Relaxed structures from a DFT study of the aqueous equilibrium [ReO2F2(OH)(H2O)] + HF ⇌ [ReO2F3(H2O)] + H2O

They can include metastable forms and fragments. Learned potentials proposed many of the starting structures.

A dissolved species (3 F, 2 H, 3 O and 1 Re atoms, singlet), relaxed in B3LYP-D4 in a continuum of water:
9
pbc="F F F"
Re 0.815 -0.007 -0.007
F 0.112 -1.579 -0.893
F 0.682 -1.117 1.506
F 0.38 0.806 -1.649
O 2.451 -0.247 -0.325
O 0.791 1.438 0.88
O -1.41 0.108 0.306
H -2.005 -0.38 -0.289
H -1.814 0.977 0.471

A dissolved species with 12 outer waters (3 F, 26 H, 15 O and 1 Re atoms, singlet), relaxed in B3LYP-D4 in a continuum of water:
45
pbc="F F F"
Re 2.281 -3.748 0.893
F 1.663 -4.602 2.461
F 3.116 -2.561 -0.353
F 3.806 -3.269 2.009
O 0.773 -3.723 0.117
O 3.024 -5.126 0.24
O 1.646 -1.979 1.814
H 2.212 -1.344 2.363
H 0.774 -1.495 1.553
O -2.751 -1.951 1.751
H -3.123 -1.689 2.606
H -3.417 -1.656 1.076
O -0.106 2.549 -1.577
H 0.254 2.915 -0.73
H 0.444 2.931 -2.3
O 2.866 -0.111 3.146
H 2.112 0.525 3.07
H 2.963 -0.287 4.094
O 0.892 3.473 0.8
H 0.783 2.767 1.483
H 0.397 4.233 1.141
O -0.372 -0.156 -1.412
H -0.176 0.809 -1.516
H 0.351 -0.649 -1.869
O -0.436 -0.668 1.208
H -1.294 -1.124 1.421
H -0.436 -0.487 0.226
O -3.027 -0.008 -2.153
H -3.069 0.976 -2.109
H -2.082 -0.197 -1.945
O -4.494 -1.171 -0.194
H -5.133 -0.513 0.119
H -3.975 -0.71 -0.908
O -2.807 2.771 -2.001
H -3.213 3.17 -1.217
H -1.835 2.766 -1.812
O 1.408 3.636 -3.629
H 0.928 3.611 -4.472
H 2.22 3.132 -3.799
O 1.606 -1.657 -2.602
H 2.206 -1.951 -1.894
H 2.172 -1.174 -3.223
O 0.631 1.408 2.609
H 0.137 0.688 2.138
H 0.081 1.646 3.372

A dissolved species with 12 outer waters (3 F, 26 H, 15 O and 1 Re atoms, singlet), relaxed in B3LYP-D4 in a continuum of water:
45
pbc="F F F"
Re -1.465 4.76 -0.487
F -1.039 4.71 -2.327
F -1.454 4.453 1.381
F 0.485 4.548 -0.299
O -3.12 4.464 -0.703
O -1.397 6.448 -0.337
O -1.232 2.663 -0.585
H -0.413 2.156 -0.253
H -2.061 2.079 -0.472
O 2.947 -3.461 1.854
H 2.605 -3.135 0.987
H 2.869 -4.426 1.812
O -0.761 -0.428 -2.201
H 0 0.084 -1.884
H -1.296 -0.598 -1.391
O 2.697 0.135 -1.366
H 2.469 0.298 -2.294
H 2.043 0.66 -0.843
O 0.836 1.359 0.265
H 0.602 0.539 0.773
H 1.294 1.967 0.894
O 1.311 -2.157 3.641
H 1.907 -2.71 3.076
H 0.731 -2.789 4.093
O 1.919 -2.344 -0.444
H 2.269 -1.508 -0.839
H 1.312 -2.719 -1.122
O 0.248 -1.058 1.341
H 0.516 -1.372 2.237
H 0.821 -1.572 0.72
O 1.904 3.374 1.786
H 1.52 3.992 1.135
H 2.863 3.498 1.715
O -0.017 -3.05 -2.302
H -0.256 -2.094 -2.418
H 0.189 -3.387 -3.188
O -2.167 -1.182 0.106
H -2.303 -2.118 -0.179
H -1.35 -1.184 0.663
O -2.294 -3.753 -0.899
H -2.084 -4.441 -0.249
H -1.471 -3.641 -1.431
O -3.334 1.197 -0.314
H -3.844 1.462 0.467
H -3.002 0.283 -0.121
